Relaxed structures: C2/m CoGe(110) on P-62m CaAgAs(0001)

3 cells of CoGe(110) on 2 of CaAgAs(0001), with [1-12] along [2-1-10]; the film is strained by +4.5% and −2.2% in the plane and −0.3% along its normal. The learned potential PET-MAD placed the film on the substrate, for up to three pairs of terminations. DFT then relaxed up to 6 Å on each side of the interface, with the rest of the substrate held and the rest of the film rigid, and the same atoms of each slab alone.

The interface (36 Ag, 36 As, 36 Ca, 48 Co and 48 Ge atoms), relaxed in r2SCAN+rVV10:
204
Lattice="-3.5902 6.2184 0 -10.7706 -6.2184 0 0 0 53.76" pbc="T T F"
As -14.301 -0.1 6.831
Ca -11.475 0.135 7.241
Ca -5.15 3.79 7.24
Ca -1.375 2.375 7.25
As -10.74 -2.059 9.034
As -3.619 2.053 9.034
As -7.163 -4.124 9.115
As -3.618 -2.079 9.118
Ag -13.475 -1.53 9.107
Ag -9.848 -4.669 9.152
Ag -6.241 -1.631 9.215
Ag -1.806 -0.023 9.16
Ag -9.01 0.036 9.308
Ag -6.297 1.601 9.307
Ca -8.676 -2.614 11.215
As -7.157 -0.042 11.179
Ca -4.171 -0.016 11.217
Ca -1.507 2.605 11.228
Ca -11.415 0.011 11.259
As -0.014 0.021 11.258
Ca -8.669 2.573 11.256
Ca -5.076 3.668 11.258
Ag -9.875 -4.667 13.358
As -7.18 -4.146 13.358
As -10.771 -2.073 13.358
As -3.59 -2.073 13.358
Ag -6.284 -1.552 13.358
Ag -8.972 0 13.358
Ag -1.792 0 13.358
Ag -6.284 1.552 13.358
As -3.59 2.073 13.358
Ag -2.694 4.667 13.358
Ca -8.666 -2.573 15.491
Ca -11.389 0 15.491
As -7.18 0 15.491
Ca -4.209 0 15.491
As 0 0 15.491
Ca -8.666 2.573 15.491
Ca -1.486 2.573 15.491
Ca -5.076 3.645 15.491
Ag -9.875 -4.667 17.623
As -7.18 -4.146 17.623
As -10.771 -2.073 17.623
As -3.59 -2.073 17.623
Ag -6.284 -1.552 17.623
Ag -8.972 0 17.623
Ag -1.792 0 17.623
Ag -6.284 1.552 17.623
As -3.59 2.073 17.623
Ag -2.694 4.667 17.623
Ca -8.666 -2.573 19.755
Ca -11.389 0 19.755
As -7.18 0 19.755
Ca -4.209 0 19.755
As 0 0 19.755
Ca -8.666 2.573 19.755
Ca -1.486 2.573 19.755
Ca -5.076 3.645 19.755
Ag -9.875 -4.667 21.887
As -7.18 -4.146 21.887
As -10.771 -2.073 21.887
As -3.59 -2.073 21.887
Ag -6.284 -1.552 21.887
Ag -8.972 0 21.887
Ag -1.792 0 21.887
Ag -6.284 1.552 21.887
As -3.59 2.073 21.887
Ag -2.694 4.667 21.887
Ca -8.666 -2.573 24.019
Ca -11.389 0 24.019
As -7.18 0 24.019
Ca -4.209 0 24.019
As 0 0 24.019
Ca -8.666 2.573 24.019
Ca -1.486 2.573 24.019
Ca -5.076 3.645 24.019
Ag -9.875 -4.667 26.151
As -7.18 -4.146 26.151
As -10.771 -2.073 26.151
As -3.59 -2.073 26.151
Ag -6.284 -1.552 26.151
Ag -8.972 0 26.151
Ag -1.792 0 26.151
Ag -6.284 1.552 26.151
As -3.59 2.073 26.151
Ag -2.694 4.667 26.151
As -7.165 -0.014 28.193
Ca -8.707 -2.525 28.264
Ca -11.372 -0.039 28.335
Ca -4.177 0.014 28.285
Ca -8.671 2.536 28.269
Ca -1.53 2.539 28.306
Ca -5.066 3.684 28.294
As -0.036 -0.016 28.354
As -7.268 -4.069 30.231
Ag -6.218 1.62 30.163
Ag -9.908 -4.742 30.348
Ag -6.243 -1.636 30.346
As -10.87 -2.244 30.369
As -3.608 -2.014 30.359
As -3.631 2.118 30.428
Ag -2.717 4.618 30.438
Ag -1.714 0.054 30.783
Ag -10.645 -0.005 31.58
As -7.781 0.083 31.635
Ca -4.419 0.094 32.333
Ca -8.65 -2.708 32.398
Ca -7.184 2.777 32.848
Ge -1.777 0.125 33.664
Ge -7.109 -0.144 33.857
Ge -11.687 0.196 33.862
Ge -10.502 -4.365 34.226
Ge -9.692 2.114 34.414
Ge -4.643 2.248 34.409
Co -5.7 4.424 35.137
Co -6.992 -1.902 35.283
Co -11.739 -1.743 35.254
Ge -4.514 -1.59 35.34
Ge -3.316 4.637 35.33
Ge -9.352 -1.626 35.433
Co -5.676 0.455 35.632
Co -3.254 0.574 35.56
Co -0.868 0.445 35.781
Co -12.847 0.5 35.848
Co -8.09 0.605 35.772
Co -10.458 0.436 35.874
Ge -1.984 2.517 36.408
Co -10.388 -3.593 36.522
Ge -6.761 2.516 36.51
Ge -7.989 -3.741 36.579
Co -4.384 2.609 36.679
Co -9.151 2.665 36.673
Ge -6.901 -0.777 37.322
Ge -2.159 -0.819 37.289
Ge -11.713 -0.86 37.372
Ge -4.495 0.594 37.739
Ge -10.531 -5.515 37.835
Ge -9.276 0.675 37.848
Co -11.814 -2.838 38.663
Co -7.058 -2.799 38.653
Ge -9.439 -2.716 38.735
Co -5.834 3.415 38.652
Ge -3.433 3.505 38.725
Ge -8.228 3.513 38.755
Co -12.916 -0.643 39.343
Co -10.525 -0.647 39.34
Co -8.129 -0.643 39.343
Co -5.738 -0.647 39.34
Co -3.343 -0.643 39.343
Co -4.541 5.572 39.34
Co -10.43 -4.689 40.027
Ge -11.62 1.42 39.981
Ge -6.833 1.42 39.981
Ge -2.046 1.42 39.981
Co -9.233 1.53 40.027
Co -4.446 1.53 40.027
Ge -11.741 -2.031 40.846
Ge -6.954 -2.031 40.846
Ge -5.757 4.187 40.846
Ge -9.355 -0.446 41.349
Ge -4.569 -0.446 41.349
Ge -3.372 5.772 41.349
Co -11.864 -4.005 42.168
Co -7.077 -4.005 42.168
Ge -9.47 -3.903 42.218
Co -5.88 2.213 42.168
Ge -8.273 2.315 42.218
Ge -3.486 2.315 42.218
Co -12.957 -1.827 42.834
Co -10.582 -1.823 42.834
Co -8.17 -1.827 42.834
Co -5.795 -1.823 42.834
Co -3.383 -1.827 42.834
Co -4.598 4.395 42.834
Co -10.501 -5.855 43.519
Co -9.304 0.363 43.519
Co -4.517 0.363 43.519
Ge -11.702 0.241 43.578
Ge -6.915 0.241 43.578
Ge -2.128 0.241 43.578
Ge -11.756 -3.259 44.36
Ge -6.969 -3.259 44.36
Ge -5.772 2.959 44.36
Ge -9.381 -1.716 44.796
Ge -4.594 -1.716 44.796
Ge -3.397 4.502 44.796
Co -10.722 0.991 45.731
Co -5.935 0.991 45.731
Co -1.148 0.991 45.731
Ge -9.49 -5.03 46.045
Ge -8.293 1.189 46.045
Ge -3.507 1.189 46.045
Co -10.607 -2.999 46.323
Co -8.193 -3 46.308
Co -5.821 -2.998 46.323
Co -6.996 3.218 46.308
Co -4.624 3.22 46.323
Co -2.209 3.218 46.308
Co -9.367 -0.814 46.822
Co -4.58 -0.814 46.822
Co -3.383 5.405 46.822
Ge -11.752 -1.03 46.949
Ge -6.966 -1.03 46.949
Ge -2.179 -1.03 46.949

The strained slab of C2/m CoGe(110) alone (48 Co and 48 Ge atoms), relaxed in r2SCAN+rVV10:
96
Lattice="-3.5902 6.2184 0 -10.7706 -6.2184 0 0 0 26.88" pbc="T T F"
Ge -11.693 0.239 6.855
Ge -6.908 0.239 6.856
Ge -2.121 0.239 6.856
Ge -10.875 -4.037 7.449
Ge -9.683 2.181 7.447
Ge -4.899 2.182 7.448
Co -11.681 -1.76 8.24
Co -6.896 -1.76 8.241
Co -5.698 4.458 8.241
Ge -9.291 -1.572 8.376
Ge -4.504 -1.573 8.378
Ge -3.307 4.646 8.376
Co -12.877 0.539 8.82
Co -8.09 0.539 8.822
Co -3.304 0.537 8.822
Co -10.453 0.459 8.873
Co -5.666 0.458 8.872
Co -0.879 0.458 8.871
Ge -7.984 -3.692 9.58
Ge -6.787 2.526 9.581
Ge -2 2.525 9.58
Co -10.359 -3.589 9.703
Co -9.161 2.63 9.699
Co -4.374 2.629 9.699
Ge -11.717 -0.829 10.393
Ge -6.931 -0.829 10.393
Ge -2.143 -0.829 10.393
Ge -10.502 -5.552 10.909
Ge -9.306 0.668 10.91
Ge -4.519 0.667 10.91
Co -11.832 -2.812 11.724
Co -7.044 -2.812 11.724
Co -5.847 3.406 11.723
Ge -9.433 -2.707 11.821
Ge -8.236 3.511 11.821
Ge -3.45 3.511 11.821
Co -12.922 -0.642 12.421
Co -10.53 -0.645 12.418
Co -8.135 -0.642 12.421
Co -5.743 -0.645 12.418
Co -3.348 -0.642 12.421
Co -4.546 5.573 12.418
Co -10.435 -4.687 13.104
Ge -11.625 1.421 13.059
Ge -6.838 1.421 13.059
Ge -2.051 1.421 13.059
Co -9.238 1.531 13.104
Co -4.451 1.531 13.104
Ge -11.746 -2.03 13.924
Ge -6.959 -2.03 13.924
Ge -5.762 4.188 13.924
Ge -9.361 -0.445 14.427
Ge -4.574 -0.445 14.427
Ge -3.377 5.774 14.427
Co -11.869 -4.004 15.245
Co -7.082 -4.004 15.245
Co -5.886 2.214 15.245
Ge -9.475 -3.902 15.295
Ge -8.278 2.316 15.295
Ge -3.492 2.316 15.295
Co -12.963 -1.826 15.912
Co -10.587 -1.822 15.911
Co -8.176 -1.826 15.912
Co -5.8 -1.822 15.911
Co -3.389 -1.826 15.912
Co -4.604 4.397 15.911
Co -10.506 -5.854 16.597
Co -9.309 0.365 16.597
Co -4.522 0.365 16.597
Ge -11.707 0.242 16.656
Ge -6.92 0.242 16.656
Ge -2.133 0.242 16.656
Ge -11.761 -3.258 17.438
Ge -6.975 -3.258 17.438
Ge -5.778 2.96 17.438
Ge -9.387 -1.715 17.874
Ge -4.6 -1.715 17.874
Ge -3.403 4.504 17.874
Co -10.727 0.992 18.809
Co -5.941 0.992 18.809
Co -1.154 0.992 18.809
Ge -9.495 -5.028 19.123
Ge -8.299 1.19 19.123
Ge -3.512 1.19 19.123
Co -10.613 -2.997 19.401
Co -8.198 -2.999 19.385
Co -5.826 -2.997 19.401
Co -7.001 3.22 19.385
Co -4.629 3.221 19.401
Co -2.214 3.22 19.385
Co -9.372 -0.813 19.899
Co -4.585 -0.813 19.899
Co -3.388 5.406 19.899
Ge -11.758 -1.029 20.027
Ge -6.971 -1.029 20.027
Ge -2.184 -1.029 20.027
